Relaxed surfaces of HfZr4TiSi4 (P4/m)

Miller indices refer to the conventional cell with roughly a = 7.0 Å, c = 3.7 Å. A slab's termination, or an adsorbate's site, needn't be the most stable one. Unless it was free, the lattice is the bulk crystal's, which may come from another functional.

A (001) slab (2 Hf, 8 Si, 2 Ti and 8 Zr atoms, net moment 2.1 μB), relaxed in r2SCAN with the first 10 atoms held:
20
Lattice="6.9677 0 0 0 6.9677 0 0 0 20.6049" pbc="T T F"
Hf 0 0 6.251
Si 4.319 0.836 6.25
Si 0.836 2.649 6.25
Si 6.131 4.319 6.25
Si 2.649 6.131 6.25
Ti 3.484 3.484 6.461
Zr 2.287 1.223 8.118
Zr 5.745 2.287 8.118
Zr 1.223 4.68 8.118
Zr 4.68 5.745 8.118
Hf 0 0 9.977
Si 4.337 0.883 10.004
Si 0.883 2.631 10.004
Ti 3.484 3.484 9.972
Si 6.085 4.337 10.004
Si 2.631 6.085 10.004
Zr 2.29 1.214 11.774
Zr 5.753 2.29 11.774
Zr 1.214 4.677 11.774
Zr 4.677 5.753 11.774

A (001) slab with OH added as an adsorbate (1 H, 2 Hf, 1 O, 8 Si, 2 Ti and 8 Zr atoms, net moment 0.1 μB), relaxed in r2SCAN with the first 10 atoms held:
22
Lattice="6.9677 0 0 0 6.9677 0 0 0 20.6049" pbc="T T F"
Hf 0 0 6.251
Si 4.319 0.836 6.25
Si 0.836 2.649 6.25
Si 6.131 4.319 6.25
Si 2.649 6.131 6.25
Ti 3.484 3.484 6.461
Zr 2.287 1.223 8.118
Zr 5.745 2.287 8.118
Zr 1.223 4.68 8.118
Zr 4.68 5.745 8.118
Si 2.624 6.081 9.919
Hf 0.004 0.01 9.986
Si 4.326 0.881 10.023
Si 0.894 2.637 10.034
Ti 3.493 3.496 9.979
Si 6.092 4.343 10.023
Zr 2.259 1.086 11.81
Zr 5.752 2.301 11.773
Zr 1.279 4.754 11.788
Zr 4.558 5.712 11.792
O 2.666 6.143 13.044
H 2.683 6.149 14.007
